Relaxed structures from a DFT study of interstitial H in amorphous In-Ga-Zn oxide (In:Ga:Zn = 3:2:1)

They can include metastable forms and reference structures, such as a clean host or a free molecule. Learned potentials proposed many of the starting structures, and made any amorphous part.

A periodic cell (Ga24HIn36O102Zn12, charge +1), relaxed in r2SCAN:
175
Lattice="13.0751 0 0 0 13.0751 0 0 0 13.0751" pbc="T T T"
O 6.495 3.018 0.063
O 11.719 0.384 0.405
In 7.802 7.362 0.397
In 8.182 1.94 0.591
In 12.235 2.367 0.665
Zn 12.55 7.403 0.75
O 1.128 1.183 0.792
Zn 2.305 2.845 0.755
O 4.225 6.073 0.807
O 6.021 8.601 0.786
In 9.425 4.719 0.894
O 1.059 11.568 0.886
O 0.472 3.868 1.122
O 10.702 11.11 1.084
In 7.137 12.175 1.065
In 5.607 4.441 1.334
O 7.449 5.479 1.328
O 3.223 9.106 1.292
Ga 4.524 7.748 1.533
O 3.504 13.032 1.548
In 12.588 10.276 1.59
Ga 9.594 9.624 1.692
O 9.047 0.417 1.764
O 11.153 8.401 1.811
O 6.564 0.883 2.029
O 3.942 3.163 2.047
Ga 1.692 12.952 2.15
O 7.997 10.772 2.246
Zn 4.686 1.278 2.274
O 0.59 6.857 2.266
O 10.921 5.075 2.419
O 8.532 8.086 2.368
In 10.938 12.912 2.386
O 8.646 3.178 2.477
Ga 3.379 10.333 2.736
In 0.024 4.934 2.8
O 11.768 2.051 2.855
O 5.189 10.659 2.943
In 6.776 9.14 2.986
O 12.873 12.594 3.103
In 10.236 6.997 3.222
O 5.384 7.562 3.2
Zn 10.401 3.41 3.407
O 1.679 1.298 3.496
O 5.644 4.673 3.499
O 2.341 11.659 3.47
In 8.136 1.082 3.564
O 0.031 9.747 3.583
O 10.115 10.117 3.63
O 1.833 4.395 3.688
Zn 7.655 4.502 3.656
Ga 3.662 4.165 3.81
In 1.195 7.933 3.832
O 2.961 9.016 3.994
Ga 12.981 1.344 4.112
Zn 8.667 11.288 4.147
O 4.69 0.619 4.282
O 8.936 5.788 4.322
O 9.892 12.956 4.267
Ga 5.399 6.311 4.585
Ga 11.481 9.488 4.609
In 5.524 11.726 4.678
Ga 2.964 1.184 4.757
O 7.454 2.589 4.847
O 11.48 7.683 4.843
In 0.685 11.518 4.809
O 7.249 9.947 4.897
O 12.363 5 4.972
O 3.735 5.717 5.023
O 7.321 12.694 4.952
O 10.348 2.727 5.212
O 3.685 2.861 5.189
Zn 1.351 4.261 5.493
O 12.689 0.166 5.637
O 0.263 2.582 5.601
In 5.59 2.05 5.706
O 1.349 7.449 5.784
Ga 3.062 9.475 5.764
O 6.583 6.217 5.942
Ga 11.765 3.557 6.022
O 11.945 10.659 5.965
O 4.292 10.926 6.125
O 2.295 0.286 6.194
Ga 8.749 2.672 6.22
In 10.754 12.601 6.169
In 8.676 6.36 6.328
O 1.589 10.387 6.337
In 12.564 6.595 6.447
Ga 8.09 9.766 6.54
O 4.083 8.259 6.644
O 8.729 4.305 6.896
O 9.218 11.269 6.866
Zn 0.716 1.154 6.996
In 2.972 6.453 6.985
O 9.048 8.332 6.968
O 5.579 0.32 7.137
O 8.98 1.081 7.105
O 1.182 5.143 7.179
In 7.523 12.575 7.221
O 6.222 3.009 7.396
Zn 6.302 4.982 7.538
O 10.623 6.289 7.518
In 3.545 12.413 7.546
O 6.832 10.557 7.65
In 0.048 10.022 7.713
O 11.661 3.722 7.819
In 5.081 9.561 7.914
O 4.47 5.414 8.085
O 12.816 7.941 8.09
O 11.089 12.949 8.254
O 7.779 5.931 8.578
In 10.541 8.059 8.636
In 9.761 4.588 8.677
O 0.573 1.739 8.795
In 0.454 3.918 8.796
O 0.886 11.698 8.816
In 5.489 1.704 8.872
O 11.363 10.003 8.903
O 3.631 10.766 8.861
Zn 9.963 11.326 8.891
O 3.582 0.819 8.983
Ga 9.719 1.034 9.027
O 2.637 7.367 8.977
O 5.675 8.098 9.288
O 8.406 12.668 9.29
O 9.339 2.713 9.542
O 2.437 3.659 9.5
Ga 4.026 4.54 9.615
Ga 7.302 7.253 9.692
In 12.656 0.103 9.787
O 8.774 8.352 9.937
In 0.781 7.293 9.961
Ga 2.138 10.919 9.964
Ga 4.089 7.506 10.067
O 5.242 3.311 10.153
O 0.25 5.329 10.294
In 2.378 1.807 10.352
O 1.047 9.42 10.412
O 6.06 0.681 10.627
O 10.35 4.937 10.594
O 11.561 7.775 10.626
O 10.786 0.819 10.673
Ga 7.312 12.482 10.827
O 7.056 10.606 10.944
O 10 10.815 10.949
O 4.266 5.865 10.952
Zn 10.633 2.962 11.089
In 12.056 9.793 11.07
O 1.227 0.318 11.165
Ga 8.643 9.648 11.241
O 6.87 6.944 11.514
O 4.015 8.639 11.533
O 12.377 11.771 11.545
Ga 10.917 6.309 11.591
H 6.049 6.418 11.564
O 12.544 3.01 11.723
O 2.842 11.099 11.678
Zn 5.433 2.271 11.759
O 1.794 7.133 12.027
O 3.604 1.674 12.133
Ga 0.376 4.602 12.091
In 5.515 9.827 12.163
In 10.372 12.468 12.221
O 2.227 4.261 12.382
Ga 3.065 5.875 12.401
O 8.241 12.982 12.403
In 2.099 9.191 12.471
In 3.678 12.747 12.602
Ga 0.39 12.839 12.739
O 12.252 5.853 12.778
O 9.612 6.464 12.903
O 5.515 11.737 12.924
O 13.074 9.133 12.976
O 8.691 9.245 13.007
O 9.974 2.922 13.051

A periodic cell (Ga24HIn36O102Zn12, charge +1), relaxed in HSE06:
175
Lattice="13.0751 0 0 0 13.0751 0 0 0 13.0751" pbc="T T T"
O 6.47 3.014 0.091
O 11.704 0.392 0.394
In 7.807 7.346 0.397
In 8.167 1.98 0.649
In 12.228 2.364 0.676
O 1.116 1.205 0.804
O 4.226 6.072 0.807
Zn 12.57 7.411 0.762
O 6.025 8.57 0.778
Zn 2.212 2.931 0.914
In 9.463 4.73 0.905
O 1.037 11.596 0.881
In 7.163 12.185 1.043
O 10.699 11.116 1.115
O 0.408 3.867 1.214
In 5.58 4.442 1.33
O 3.227 9.097 1.289
O 7.456 5.465 1.362
Ga 4.524 7.744 1.538
O 3.494 13.04 1.539
In 12.584 10.293 1.566
Ga 9.587 9.616 1.685
O 9.042 0.449 1.784
O 11.141 8.398 1.797
O 6.567 0.867 2.025
O 3.931 3.171 2.072
Ga 1.687 12.954 2.14
O 7.984 10.77 2.228
Zn 4.684 1.272 2.273
O 0.578 6.87 2.305
O 8.517 8.08 2.345
In 10.934 12.93 2.378
O 8.647 3.216 2.48
O 10.905 5.097 2.454
Ga 3.366 10.305 2.745
O 11.746 2.021 2.859
In 0.011 4.967 2.859
In 6.78 9.135 2.982
O 5.171 10.625 2.961
O 12.86 12.599 3.1
In 10.241 7.037 3.233
O 5.376 7.573 3.204
Zn 10.394 3.391 3.412
O 2.324 11.64 3.448
O 1.681 1.28 3.506
O 5.64 4.703 3.479
Zn 7.672 4.672 3.491
In 8.12 1.038 3.584
O 0.006 9.767 3.558
O 10.069 10.036 3.645
O 1.841 4.399 3.697
Ga 3.667 4.173 3.833
In 1.145 7.96 3.869
O 2.927 9.01 4.009
Ga 12.979 1.33 4.107
Zn 8.663 11.256 4.143
O 4.696 0.603 4.286
O 8.917 5.88 4.329
O 9.895 12.918 4.264
Ga 5.392 6.319 4.589
Ga 11.475 9.49 4.6
In 5.518 11.711 4.664
Ga 2.976 1.174 4.756
O 11.538 7.686 4.823
In 0.677 11.511 4.783
O 7.458 2.514 4.859
O 7.243 9.912 4.889
O 7.317 12.643 4.942
O 12.37 4.993 4.997
O 3.748 5.708 5.05
O 10.354 2.725 5.223
O 3.711 2.844 5.178
Zn 1.347 4.252 5.501
O 12.699 0.146 5.627
O 0.256 2.569 5.59
In 5.602 2.043 5.704
O 1.337 7.399 5.785
Ga 3.064 9.499 5.768
O 6.567 6.234 5.949
Ga 11.769 3.542 6.032
O 11.934 10.655 5.954
O 4.287 10.941 6.116
O 2.33 0.288 6.205
Ga 8.742 2.674 6.21
In 10.765 12.577 6.155
In 8.649 6.358 6.348
O 1.55 10.36 6.3
In 12.562 6.586 6.466
Ga 8.079 9.754 6.532
O 4.055 8.283 6.67
O 9.211 11.258 6.843
O 8.772 4.309 6.885
Zn 0.734 1.14 6.978
In 2.968 6.461 6.997
O 9.031 8.324 6.98
O 5.619 0.332 7.136
O 8.962 1.087 7.113
O 1.206 5.127 7.193
In 7.54 12.563 7.207
O 6.214 3.025 7.379
Zn 6.269 4.998 7.539
O 10.628 6.307 7.52
In 3.611 12.44 7.537
O 6.814 10.551 7.626
In 0.032 10.02 7.697
O 11.697 3.748 7.821
In 5.077 9.556 7.934
O 4.44 5.41 8.103
O 12.824 7.946 8.09
O 11.095 12.95 8.225
O 7.771 5.931 8.565
In 10.535 8.057 8.639
In 9.792 4.586 8.661
O 0.588 1.737 8.773
In 0.488 3.909 8.795
O 3.628 10.788 8.841
O 0.857 11.672 8.826
O 3.626 0.852 8.945
In 5.529 1.733 8.864
O 11.357 9.99 8.89
Zn 9.979 11.327 8.88
Ga 9.725 1.031 9.005
O 2.642 7.368 8.992
O 5.671 8.088 9.293
O 8.438 12.644 9.275
O 9.376 2.714 9.521
O 2.435 3.648 9.579
Ga 4.023 4.534 9.634
Ga 7.303 7.243 9.69
In 12.656 0.111 9.77
O 8.772 8.341 9.939
Ga 2.132 10.901 9.943
In 0.787 7.295 9.95
O 5.269 3.329 10.146
Ga 4.087 7.505 10.088
In 2.415 1.764 10.338
O 0.266 5.333 10.28
O 1.048 9.406 10.409
O 6.152 0.706 10.579
O 10.792 0.803 10.646
O 10.351 4.959 10.573
O 11.554 7.789 10.626
Ga 7.355 12.476 10.815
O 4.253 5.864 10.97
O 7.078 10.603 10.951
O 10.021 10.798 10.959
Zn 10.607 2.977 11.096
In 12.075 9.798 11.058
O 1.166 0.38 11.159
Ga 8.662 9.638 11.239
O 6.873 6.921 11.513
O 4.031 8.692 11.512
O 12.379 11.767 11.545
Ga 10.913 6.32 11.582
H 6.054 6.4 11.559
Zn 5.469 2.254 11.734
O 2.78 11.123 11.67
O 12.5 3.043 11.766
O 3.671 1.577 12.043
O 1.818 7.152 12.013
Ga 0.356 4.619 12.067
In 5.566 9.805 12.175
In 10.387 12.471 12.195
Ga 3.051 5.873 12.415
O 8.265 12.958 12.405
O 2.176 4.286 12.468
In 2.112 9.197 12.459
In 3.697 12.707 12.618
Ga 0.383 12.861 12.731
O 12.255 5.877 12.765
O 9.597 6.441 12.886
O 5.527 11.706 12.937
O 0.02 9.143 12.981
O 8.687 9.225 12.999
O 9.937 2.933 13.056

A periodic cell (Ga24HIn36O102Zn12, charge -1), relaxed in r2SCAN:
175
Lattice="13.0751 0 0 0 13.0751 0 0 0 13.0751" pbc="T T T"
In 7.751 7.415 0.401
O 11.661 0.423 0.459
In 8.216 1.854 0.588
In 12.216 2.423 0.717
In 9.399 4.76 0.747
O 4.342 5.85 0.686
O 1.092 1.271 0.804
Zn 2.283 2.884 0.767
Zn 12.443 7.315 0.811
O 5.863 8.56 0.949
O 10.701 11.074 0.94
O 0.521 3.989 1.016
O 0.9 11.704 1.005
In 7.042 12.095 1.074
O 7.454 5.469 1.201
H 3.17 10.398 1.247
In 5.684 4.316 1.252
O 2.727 8.016 1.44
In 12.571 10.21 1.489
Ga 4.468 7.486 1.604
Ga 9.534 9.647 1.645
O 3.438 12.955 1.645
O 9.037 0.342 1.79
O 11.09 8.471 1.786
O 6.547 0.854 1.982
O 3.953 3.092 2.004
Ga 1.545 0.042 2.204
Zn 4.678 1.22 2.275
O 10.832 5.145 2.268
O 7.99 10.748 2.261
O 8.502 8.104 2.416
In 10.852 12.653 2.419
O 8.579 3.094 2.499
O 0.161 6.845 2.511
Ga 3.467 10.903 2.695
In 13.047 4.798 2.84
O 11.977 2.61 2.932
In 6.653 9.174 2.996
O 5.3 10.924 3.055
In 10.241 6.988 3.179
O 12.788 12.85 3.158
O 5.349 7.493 3.276
In 1.576 8.03 3.329
Zn 10.287 3.616 3.439
O 5.646 4.607 3.443
O 1.628 1.517 3.487
O 0.106 9.827 3.49
O 10.289 10.443 3.497
In 8.119 1.087 3.566
O 1.879 4.52 3.643
Ga 3.678 4.098 3.721
Zn 7.611 4.378 3.716
O 2.34 12.063 3.713
O 3.03 9.423 3.847
Ga 12.921 1.511 4.133
Zn 8.637 11.276 4.152
O 9.905 0.012 4.292
O 4.703 0.653 4.297
O 8.992 5.633 4.264
Ga 11.553 9.558 4.477
Ga 5.445 6.228 4.618
Ga 2.91 1.026 4.686
In 0.632 11.623 4.84
O 7.41 2.569 4.914
O 12.224 5.13 4.898
O 11.279 7.811 4.864
O 7.297 9.899 4.885
In 5.518 11.783 4.941
O 7.385 12.656 4.947
O 3.796 5.608 5.044
O 3.545 2.829 5.158
O 10.32 2.882 5.234
O 1.549 7.709 5.448
Zn 1.659 4.094 5.498
O 0.246 2.725 5.635
O 12.618 0.293 5.66
Ga 2.91 9.368 5.671
In 5.496 2.088 5.755
O 6.655 6.145 5.943
O 11.99 10.701 5.9
Ga 11.758 3.729 6.022
In 12.786 6.754 6.117
O 2.19 0.355 6.215
Ga 8.761 2.682 6.242
In 8.755 6.309 6.229
O 4.181 10.912 6.225
In 10.728 12.64 6.183
O 1.619 10.505 6.416
O 4.09 8.25 6.523
Ga 8.082 9.741 6.549
In 3.056 6.447 6.935
O 9.01 8.279 6.905
O 9.235 11.238 6.86
O 5.65 0.286 7.03
Zn 0.634 1.265 6.992
O 8.516 4.284 6.992
O 1.219 5.234 7.014
O 9.055 1.08 7.098
In 7.572 12.583 7.234
O 6.042 2.973 7.5
O 10.524 6.206 7.489
Zn 6.4 4.937 7.617
O 6.798 10.564 7.587
In 2.996 12.148 7.619
In 0.047 10.014 7.714
O 11.617 3.74 7.819
In 5.021 9.577 7.848
O 12.817 7.9 7.877
O 4.509 5.36 8.019
O 11.117 12.892 8.284
In 10.552 8.018 8.501
In 0.43 3.923 8.699
In 9.665 4.615 8.728
In 5.331 1.487 8.817
O 0.494 1.749 8.791
O 11.376 9.967 8.847
O 0.992 11.686 8.841
O 7.686 5.843 8.872
O 2.637 7.336 8.898
Zn 9.965 11.269 8.92
O 3.446 0.603 8.973
Ga 9.765 1.006 9.04
O 3.571 10.608 8.969
O 5.618 8.069 9.175
O 2.392 3.591 9.315
O 8.464 12.642 9.277
O 9.365 2.684 9.535
Ga 3.997 4.46 9.501
In 12.687 0.108 9.802
Ga 7.27 7.349 9.76
O 8.835 8.403 9.751
In 0.772 7.209 9.867
Ga 4.084 7.455 10.031
Ga 2.098 10.727 10.069
O 4.844 3.003 10.182
O 0.212 5.269 10.241
O 0.91 9.303 10.244
In 2.49 1.823 10.406
O 11.578 7.726 10.505
O 6.105 0.607 10.555
O 10.288 4.897 10.646
O 10.784 0.782 10.699
O 4.268 5.777 10.816
Ga 7.354 12.425 10.804
O 7.096 10.6 10.859
In 12.031 9.743 11.041
O 10.003 10.712 10.964
Zn 10.64 2.932 11.088
O 1.158 0.441 11.211
Ga 8.595 9.513 11.219
Ga 10.904 6.326 11.52
O 6.96 7.848 11.543
O 3.969 8.619 11.491
O 12.394 11.737 11.545
Zn 5.443 2.064 11.763
O 12.491 3.017 11.769
O 2.533 10.947 11.834
O 1.831 6.941 11.877
Ga 0.381 4.589 12.077
In 5.693 9.555 12.079
O 3.656 1.388 12.181
O 2.267 4.1 12.228
In 10.37 12.41 12.22
Ga 3.143 5.716 12.299
O 8.219 12.933 12.418
In 2.153 8.901 12.611
O 12.236 5.876 12.697
In 3.617 12.476 12.709
O 9.581 6.559 12.816
Ga 0.327 12.899 12.754
O 0.03 9.016 12.948
O 5.479 11.501 12.917
O 6.552 2.929 13.038
O 9.947 2.917 13.057
O 8.627 9.341 13.052

A periodic cell (Ga24HIn36O102Zn12, charge -1), relaxed in HSE06:
175
Lattice="13.0751 0 0 0 13.0751 0 0 0 13.0751" pbc="T T T"
O 6.512 2.893 0.011
O 11.655 0.425 0.446
In 7.762 7.41 0.39
In 8.207 1.875 0.62
In 12.212 2.411 0.724
O 4.343 5.864 0.705
O 1.087 1.287 0.805
In 9.405 4.774 0.765
Zn 12.438 7.336 0.811
Zn 2.226 2.954 0.867
O 10.704 11.083 0.941
O 5.881 8.552 0.951
O 0.896 11.72 0.989
In 7.072 12.104 1.049
O 0.46 3.992 1.056
O 7.453 5.463 1.166
H 3.175 10.431 1.246
In 5.679 4.331 1.259
O 2.749 8.056 1.44
In 12.571 10.232 1.468
Ga 4.479 7.499 1.612
Ga 9.54 9.644 1.637
O 3.437 12.983 1.626
O 9.042 0.362 1.796
O 11.087 8.472 1.801
O 6.556 0.825 1.998
O 3.955 3.107 2.026
Ga 1.556 0.04 2.188
O 7.986 10.747 2.237
Zn 4.686 1.222 2.277
O 10.811 5.158 2.308
O 8.498 8.106 2.401
In 10.843 12.654 2.418
O 8.569 3.092 2.518
O 0.199 6.849 2.486
Ga 3.464 10.878 2.719
O 11.96 2.58 2.93
In 13.034 4.832 2.854
In 6.66 9.175 2.989
O 5.286 10.892 3.093
O 12.775 12.843 3.146
In 10.201 7.002 3.197
O 5.353 7.503 3.285
In 1.566 8.056 3.313
Zn 10.291 3.567 3.424
O 5.653 4.623 3.443
O 1.626 1.498 3.49
O 0.102 9.838 3.457
O 10.291 10.448 3.483
In 8.108 1.063 3.574
O 1.88 4.499 3.623
Ga 3.683 4.1 3.747
Zn 7.617 4.377 3.742
O 2.319 12.046 3.683
O 3.018 9.414 3.862
Ga 12.919 1.497 4.123
Zn 8.629 11.258 4.138
O 9.897 0.007 4.292
O 4.694 0.635 4.306
O 8.953 5.683 4.294
Ga 11.559 9.558 4.444
Ga 5.441 6.232 4.617
Ga 2.913 1.049 4.694
O 11.297 7.814 4.841
In 0.629 11.623 4.821
O 7.419 2.544 4.917
O 12.291 5.134 4.926
O 7.334 9.865 4.865
In 5.501 11.784 4.948
O 7.371 12.631 4.939
O 3.793 5.612 5.053
O 3.583 2.818 5.152
O 10.319 2.917 5.251
O 1.533 7.724 5.421
Zn 1.586 4.15 5.47
O 12.611 0.282 5.642
O 0.238 2.716 5.624
Ga 2.879 9.344 5.681
In 5.511 2.064 5.75
O 11.994 10.696 5.873
Ga 11.766 3.735 6.032
O 6.628 6.139 5.96
In 12.804 6.785 6.112
O 2.188 0.339 6.198
Ga 8.761 2.681 6.249
O 4.176 10.907 6.23
In 10.73 12.622 6.167
In 8.717 6.309 6.266
O 1.602 10.505 6.404
Ga 8.082 9.733 6.537
O 4.055 8.25 6.556
O 9.233 11.234 6.844
O 9.002 8.276 6.913
O 5.686 0.289 7.029
Zn 0.635 1.259 6.971
O 8.52 4.277 7.006
O 1.25 5.244 7.033
In 3.085 6.425 6.971
O 9.052 1.075 7.093
In 7.584 12.569 7.223
O 6.044 2.962 7.477
O 10.487 6.212 7.511
Zn 6.384 4.924 7.637
O 6.787 10.552 7.555
In 2.987 12.134 7.6
In 0.033 10.017 7.698
O 11.662 3.778 7.824
O 12.812 7.907 7.865
In 5.012 9.577 7.853
O 4.493 5.332 8.058
O 11.12 12.892 8.262
In 10.543 8.016 8.506
In 0.464 3.922 8.712
In 9.671 4.619 8.729
In 5.353 1.495 8.806
O 0.499 1.742 8.774
O 11.373 9.957 8.831
O 0.984 11.679 8.834
O 3.469 0.609 8.909
O 7.678 5.85 8.871
O 2.64 7.326 8.92
Zn 9.975 11.27 8.911
Ga 9.767 1 9.025
O 3.558 10.61 8.956
O 5.607 8.072 9.181
O 8.477 12.631 9.262
O 2.396 3.562 9.4
O 9.402 2.684 9.515
Ga 3.997 4.446 9.552
In 12.674 0.106 9.786
Ga 7.264 7.355 9.758
O 8.831 8.403 9.755
In 0.78 7.213 9.877
Ga 4.081 7.458 10.055
Ga 2.09 10.716 10.059
O 4.931 3.025 10.162
O 0.241 5.273 10.242
O 0.897 9.302 10.225
In 2.487 1.739 10.365
O 6.155 0.614 10.515
O 11.572 7.734 10.504
O 10.29 4.909 10.636
O 10.783 0.764 10.68
O 4.25 5.781 10.845
Ga 7.378 12.422 10.795
O 7.109 10.601 10.875
In 12.037 9.745 11.028
O 10.015 10.708 10.961
Zn 10.624 2.942 11.097
O 1.11 0.453 11.196
Ga 8.608 9.515 11.216
Ga 10.905 6.329 11.518
O 6.96 7.841 11.545
O 3.984 8.64 11.499
O 12.389 11.731 11.539
Zn 5.455 2.048 11.741
O 12.464 3.036 11.798
O 2.527 10.946 11.823
O 1.847 6.983 11.873
O 3.687 1.292 12.069
Ga 0.368 4.595 12.081
In 5.715 9.545 12.089
In 10.38 12.407 12.207
O 2.238 4.152 12.316
Ga 3.131 5.746 12.329
O 8.234 12.929 12.415
In 2.163 8.921 12.618
O 12.249 5.902 12.685
In 3.638 12.437 12.725
Ga 0.317 12.91 12.747
O 9.588 6.546 12.819
O 0.038 9.036 12.948
O 5.497 11.482 12.932
O 8.653 9.319 13.041
O 9.913 2.935 13.069

A periodic cell (Ga24In36O102Zn12), relaxed in r2SCAN:
174
Lattice="13.0751 0 0 0 13.0751 0 0 0 13.0751" pbc="T T T"
O 9.963 2.939 0.012
In 7.752 7.436 0.396
O 11.698 0.416 0.489
In 8.217 1.895 0.612
In 12.243 2.421 0.72
In 9.428 4.805 0.728
O 1.141 1.23 0.832
Zn 2.332 2.852 0.753
O 4.258 5.895 0.755
Zn 12.382 7.316 0.801
O 5.887 8.577 0.944
O 0.561 3.978 1.005
O 10.679 11.094 0.963
O 0.927 11.658 1.066
In 7.07 12.104 1.057
O 7.463 5.489 1.187
In 5.675 4.358 1.269
O 2.824 8.449 1.406
In 12.532 10.207 1.488
Ga 4.441 7.577 1.581
Ga 9.517 9.659 1.669
O 3.429 12.665 1.715
O 9.022 0.362 1.798
O 11.076 8.474 1.828
O 6.519 0.839 1.976
O 3.978 3.034 2.018
Ga 1.473 0.042 2.264
Zn 4.654 1.153 2.326
O 10.839 5.181 2.285
O 7.974 10.761 2.28
O 0.299 6.868 2.399
O 8.482 8.117 2.434
In 10.839 12.681 2.433
O 8.557 3.099 2.532
In 0.003 4.841 2.807
O 11.987 2.636 2.927
In 6.648 9.179 3.011
Ga 3.517 11.146 2.952
O 5.318 10.944 3.114
In 10.193 6.996 3.216
O 12.772 12.884 3.185
O 5.273 7.55 3.289
In 1.558 8.174 3.262
Zn 10.287 3.617 3.412
O 5.624 4.648 3.436
O 1.629 1.558 3.501
O 0.067 9.88 3.5
O 10.261 10.458 3.511
In 8.093 1.107 3.572
O 1.9 4.517 3.621
Ga 3.689 4.078 3.731
Zn 7.593 4.387 3.758
O 2.978 9.59 3.833
O 2.279 12.194 3.871
Ga 12.924 1.566 4.157
Zn 8.627 11.309 4.161
O 9.902 0.044 4.3
O 4.68 0.598 4.322
O 8.97 5.646 4.302
Ga 11.516 9.57 4.488
Ga 5.407 6.26 4.614
Ga 2.888 1.036 4.734
O 7.391 2.58 4.943
O 12.289 5.174 4.881
O 11.292 7.819 4.863
O 7.271 9.94 4.906
In 0.543 11.647 4.88
O 7.407 12.694 4.99
O 3.781 5.606 5.082
In 5.59 11.748 5.062
O 3.585 2.825 5.157
O 10.325 2.934 5.229
O 1.54 7.824 5.368
Zn 1.618 4.179 5.473
O 12.607 0.336 5.687
O 0.245 2.771 5.652
Ga 2.847 9.386 5.679
In 5.488 2.067 5.791
O 6.622 6.148 5.937
O 11.935 10.719 5.918
Ga 11.758 3.794 6.009
In 12.832 6.814 6.094
Ga 8.777 2.7 6.239
O 4.137 10.926 6.24
In 10.699 12.697 6.21
O 2.223 0.477 6.33
In 8.711 6.327 6.272
O 1.585 10.563 6.431
O 4.049 8.272 6.515
Ga 8.076 9.775 6.57
O 9.011 8.312 6.893
O 9.229 11.265 6.91
Zn 0.615 1.323 7.026
O 8.484 4.281 7.016
O 1.231 5.305 7.012
In 3.106 6.435 6.973
O 5.64 0.272 7.067
O 9.083 1.102 7.106
In 7.584 12.623 7.287
O 10.502 6.223 7.496
O 5.993 2.956 7.559
Zn 6.413 4.917 7.625
O 6.756 10.603 7.559
In 0.015 10.055 7.709
In 2.973 12.176 7.657
O 11.617 3.781 7.806
In 4.991 9.589 7.85
O 12.837 7.934 7.875
O 4.552 5.384 8.081
O 11.126 12.899 8.314
In 10.545 8.033 8.498
In 0.42 3.942 8.702
In 9.672 4.627 8.732
O 0.457 1.777 8.832
O 7.707 5.89 8.839
In 5.287 1.466 8.863
O 2.645 7.322 8.92
O 11.384 9.971 8.879
Zn 9.974 11.285 8.943
O 0.967 11.671 8.89
O 3.556 10.617 8.983
O 3.425 0.566 9.097
Ga 9.793 1.023 9.069
O 5.621 8.088 9.167
O 2.384 3.603 9.283
O 8.464 12.682 9.305
Ga 3.99 4.455 9.524
O 9.386 2.698 9.551
Ga 7.282 7.384 9.744
O 8.836 8.454 9.744
In 12.705 0.129 9.846
In 0.761 7.207 9.847
Ga 4.109 7.436 10.032
Ga 2.102 10.742 10.098
O 4.734 2.958 10.253
O 0.198 5.276 10.251
O 0.968 9.276 10.373
In 2.506 1.89 10.484
O 11.592 7.725 10.49
O 6.071 0.606 10.614
O 10.8 0.794 10.732
O 10.263 4.905 10.663
O 4.282 5.766 10.846
Ga 7.359 12.451 10.823
O 7.092 10.628 10.878
O 10.008 10.736 10.98
Zn 10.651 2.952 11.109
In 12.024 9.746 11.053
O 1.201 0.446 11.249
Ga 8.593 9.54 11.232
Ga 10.91 6.334 11.509
O 6.966 7.868 11.532
O 3.956 8.599 11.482
O 12.418 11.737 11.578
Zn 5.45 2.076 11.822
O 12.506 3.015 11.777
O 1.789 6.875 11.934
O 2.55 10.957 11.87
Ga 0.389 4.598 12.089
In 5.678 9.552 12.062
O 2.286 4.054 12.193
In 10.384 12.427 12.244
O 3.665 1.424 12.343
Ga 3.138 5.689 12.309
O 8.227 12.957 12.429
In 2.076 8.882 12.505
O 12.201 5.844 12.718
In 3.651 12.491 12.68
O 9.595 6.608 12.812
Ga 0.369 12.863 12.784
O 13.038 9.013 12.945
O 5.456 11.465 12.97
O 6.562 2.976 13.057
O 8.629 9.364 13.065
